Relaxed structures from a DFT study of SiN(CH3)2 adsorbed on Ru/Si-terminated CsCl-type RuSi(110)

They can include metastable forms and reference structures, such as a clean host or a free molecule. Learned potentials proposed many of the starting structures, and made any amorphous part.

A slab (C2H6NRu32Si33), relaxed in rev-vdW-DF2 with the first 32 atoms held:
74
Lattice="10.1525 0 0 -3.3842 9.5719 0 0 0 25" pbc="T T F"
Ru 0.846 1.196 6
Si 3.384 1.196 6
Ru 5.922 1.196 6
Si 8.46 1.196 6
Si 0 3.59 6
Ru 2.538 3.59 6
Si 5.076 3.59 6
Ru 7.614 3.59 6
Ru -0.846 5.982 6
Si 1.692 5.982 6
Ru 4.23 5.982 6
Si 6.768 5.982 6
Si -1.692 8.375 6
Ru 0.846 8.375 6
Si 3.384 8.375 6
Ru 5.922 8.375 6
Si 0 0 8.072
Ru 2.538 0 8.072
Si 5.076 0 8.072
Ru 7.614 0 8.072
Ru -0.846 2.393 8.072
Si 1.692 2.393 8.072
Ru 4.23 2.393 8.072
Si 6.768 2.393 8.072
Si -1.692 4.786 8.072
Ru 0.846 4.786 8.072
Si 3.384 4.786 8.072
Ru 5.922 4.786 8.072
Ru -2.538 7.179 8.072
Si 0 7.179 8.072
Ru 2.538 7.179 8.072
Si 5.076 7.179 8.072
Ru 0.865 1.181 10.121
Ru 5.904 1.212 10.12
Ru 2.559 3.577 10.121
Si 5.104 3.628 10.142
Ru 7.614 3.591 10.088
Ru -0.847 5.983 10.088
Ru 4.231 5.983 10.088
Si -1.719 8.337 10.143
Ru 0.825 8.388 10.12
Ru 5.923 8.375 10.088
Si 3.385 1.196 10.208
Si 8.46 1.196 10.184
Si -0.01 3.597 10.178
Si 1.692 5.983 10.184
Si 6.768 5.983 10.181
Si 3.394 8.369 10.179
Ru 9.282 2.402 12.127
Ru 0.83 4.807 12.127
Ru 5.921 4.785 12.121
Ru -2.537 7.181 12.121
Ru 2.554 7.159 12.127
Ru 4.255 9.564 12.127
Ru 2.543 0.005 12.205
Si 1.618 2.446 12.211
Ru 4.228 2.388 12.204
Si 1.765 9.521 12.213
Si 0.01 0.011 12.296
Si 6.758 2.383 12.297
Si 3.377 4.773 12.296
Si 8.458 4.788 12.282
Si 0.007 7.192 12.297
Si 5.079 7.177 12.282
Si 3.372 1.207 13.994
N 3.345 1.236 15.688
H 4.558 2.955 15.792
H -1.255 9.094 15.816
C 2.618 0.249 16.479
C 4.04 2.258 16.465
H 1.845 0.74 17.095
H 4.784 1.794 17.135
H 3.324 2.829 17.08
H -0.077 9.279 17.15

A slab (C2H6NRu32Si33), relaxed in rev-vdW-DF2 with the first 32 atoms held:
74
Lattice="10.1525 0 0 -3.3842 9.5719 0 0 0 25" pbc="T T F"
Ru 0.846 1.196 6
Si 3.384 1.196 6
Ru 5.922 1.196 6
Si 8.46 1.196 6
Si 0 3.59 6
Ru 2.538 3.59 6
Si 5.076 3.59 6
Ru 7.614 3.59 6
Ru -0.846 5.982 6
Si 1.692 5.982 6
Ru 4.23 5.982 6
Si 6.768 5.982 6
Si -1.692 8.375 6
Ru 0.846 8.375 6
Si 3.384 8.375 6
Ru 5.922 8.375 6
Si 0 0 8.072
Ru 2.538 0 8.072
Si 5.076 0 8.072
Ru 7.614 0 8.072
Ru -0.846 2.393 8.072
Si 1.692 2.393 8.072
Ru 4.23 2.393 8.072
Si 6.768 2.393 8.072
Si -1.692 4.786 8.072
Ru 0.846 4.786 8.072
Si 3.384 4.786 8.072
Ru 5.922 4.786 8.072
Ru -2.538 7.179 8.072
Si 0 7.179 8.072
Ru 2.538 7.179 8.072
Si 5.076 7.179 8.072
Ru 0.825 1.209 10.122
Ru 5.923 1.195 10.088
Si 8.433 1.157 10.142
Ru 2.518 3.605 10.122
Ru 7.632 3.575 10.119
Ru -0.826 5.97 10.12
Si 1.719 6.02 10.143
Ru 4.23 5.983 10.088
Ru 0.848 8.375 10.088
Ru 5.922 8.375 10.088
Si 3.394 1.189 10.178
Si -0.002 3.591 10.208
Si 5.077 3.589 10.184
Si 6.759 5.988 10.179
Si -1.692 8.374 10.184
Si 3.384 8.374 10.181
Ru 7.616 0 12.121
Ru 4.256 2.384 12.127
Ru 5.898 4.794 12.128
Ru 2.538 7.176 12.121
Ru 7.599 7.198 12.128
Ru -0.829 9.55 12.127
Si 1.769 2.338 12.209
Ru -0.847 2.4 12.202
Ru 0.838 4.782 12.206
Si 8.389 4.835 12.215
Si 0.007 0.013 12.294
Si 6.778 2.403 12.298
Si 3.374 4.774 12.295
Si -0.007 7.165 12.299
Si 5.074 7.18 12.281
Si 1.695 9.569 12.282
Si 0.046 3.551 13.993
N 0.138 3.461 15.683
H 9.076 1.743 15.776
H 1.369 5.165 15.82
C -0.525 2.412 16.451
C 0.906 4.415 16.477
H 0.217 1.815 17.009
H 1.703 3.897 17.037
H 8.917 2.85 17.172
H 0.251 4.933 17.199

A slab (C2H6NRu32Si33), relaxed in rev-vdW-DF2 with the first 32 atoms held:
74
Lattice="10.1525 0 0 -3.3842 9.5719 0 0 0 25" pbc="T T F"
Ru 0.846 1.196 6
Si 3.384 1.196 6
Ru 5.922 1.196 6
Si 8.46 1.196 6
Si 0 3.59 6
Ru 2.538 3.59 6
Si 5.076 3.59 6
Ru 7.614 3.59 6
Ru -0.846 5.982 6
Si 1.692 5.982 6
Ru 4.23 5.982 6
Si 6.768 5.982 6
Si -1.692 8.375 6
Ru 0.846 8.375 6
Si 3.384 8.375 6
Ru 5.922 8.375 6
Si 0 0 8.072
Ru 2.538 0 8.072
Si 5.076 0 8.072
Ru 7.614 0 8.072
Ru -0.846 2.393 8.072
Si 1.692 2.393 8.072
Ru 4.23 2.393 8.072
Si 6.768 2.393 8.072
Si -1.692 4.786 8.072
Ru 0.846 4.786 8.072
Si 3.384 4.786 8.072
Ru 5.922 4.786 8.072
Ru -2.538 7.179 8.072
Si 0 7.179 8.072
Ru 2.538 7.179 8.072
Si 5.076 7.179 8.072
Ru 0.846 1.196 10.088
Si 3.357 1.158 10.142
Ru 5.902 1.209 10.12
Ru 2.557 3.574 10.121
Ru 7.596 3.605 10.12
Ru -0.847 5.983 10.088
Ru 4.251 5.97 10.121
Si 6.796 6.021 10.143
Ru 0.845 8.376 10.088
Ru 5.923 8.375 10.088
Si 8.47 1.19 10.179
Si 0 3.589 10.184
Si 5.077 3.589 10.208
Si 1.682 5.989 10.178
Si -1.692 8.375 10.181
Si 3.384 8.376 10.184
Ru 2.538 0.001 12.121
Ru -0.822 2.385 12.127
Ru 0.821 4.794 12.127
Ru 2.521 7.2 12.127
Ru 7.613 7.177 12.121
Ru 4.246 9.552 12.127
Si 6.841 2.341 12.213
Ru 4.235 2.397 12.204
Si 3.309 4.839 12.211
Ru 5.919 4.78 12.204
Si 5.083 0.013 12.297
Si 1.702 2.404 12.296
Si 8.45 4.775 12.297
Si -0.003 7.181 12.282
Si 5.07 7.166 12.296
Si -3.382 9.57 12.281
Si 5.06 3.599 13.994
N 5.024 3.622 15.688
H 3.802 1.911 15.802
H 6.242 5.336 15.804
C 4.29 2.633 16.471
C 5.718 4.639 16.472
H 4.974 2.087 17.143
H 3.515 3.124 17.084
H 6.457 4.17 17.144
H 5 5.21 17.086

A slab (C2H6NRu32Si33), relaxed in rev-vdW-DF2 with the first 32 atoms held:
74
Lattice="10.1525 0 0 -3.3842 9.5719 0 0 0 25" pbc="T T F"
Ru 0.846 1.196 6
Si 3.384 1.196 6
Ru 5.922 1.196 6
Si 8.46 1.196 6
Si 0 3.59 6
Ru 2.538 3.59 6
Si 5.076 3.59 6
Ru 7.614 3.59 6
Ru -0.846 5.982 6
Si 1.692 5.982 6
Ru 4.23 5.982 6
Si 6.768 5.982 6
Si -1.692 8.375 6
Ru 0.846 8.375 6
Si 3.384 8.375 6
Ru 5.922 8.375 6
Si 0 0 8.072
Ru 2.538 0 8.072
Si 5.076 0 8.072
Ru 7.614 0 8.072
Ru -0.846 2.393 8.072
Si 1.692 2.393 8.072
Ru 4.23 2.393 8.072
Si 6.768 2.393 8.072
Si -1.692 4.786 8.072
Ru 0.846 4.786 8.072
Si 3.384 4.786 8.072
Ru 5.922 4.786 8.072
Ru -2.538 7.179 8.072
Si 0 7.179 8.072
Ru 2.538 7.179 8.072
Si 5.076 7.179 8.072
Ru 0.847 1.195 10.088
Si 3.357 1.158 10.143
Ru 5.901 1.21 10.122
Ru 2.556 3.574 10.12
Ru 7.595 3.605 10.121
Ru -0.846 5.983 10.088
Ru 4.25 5.971 10.12
Si 6.796 6.021 10.142
Ru 0.846 8.375 10.088
Ru 5.924 8.375 10.088
Si 8.471 1.189 10.178
Si 0.001 3.59 10.184
Si 5.075 3.59 10.208
Si 1.683 5.989 10.179
Si -1.692 8.376 10.181
Si 3.384 8.375 10.184
Ru 2.54 0.001 12.121
Ru -0.82 2.385 12.127
Ru 0.822 4.794 12.127
Ru -2.538 7.177 12.121
Ru 2.523 7.199 12.128
Ru 4.247 9.551 12.127
Si 6.845 2.339 12.21
Ru 4.231 2.401 12.205
Si 3.313 4.837 12.214
Ru 5.917 4.783 12.203
Si 5.083 0.013 12.295
Si 1.702 2.403 12.298
Si 8.45 4.775 12.295
Si -0.002 7.18 12.281
Si 5.07 7.166 12.298
Si -3.381 9.57 12.282
Si 5.113 3.566 13.993
N 5.198 3.515 15.684
H 3.988 1.796 15.81
H 6.417 5.229 15.79
C 4.536 2.48 16.472
C 5.958 4.49 16.46
H 5.278 1.897 17.045
H 6.758 3.988 17.032
H 3.822 2.932 17.183
H 5.299 5.017 17.171
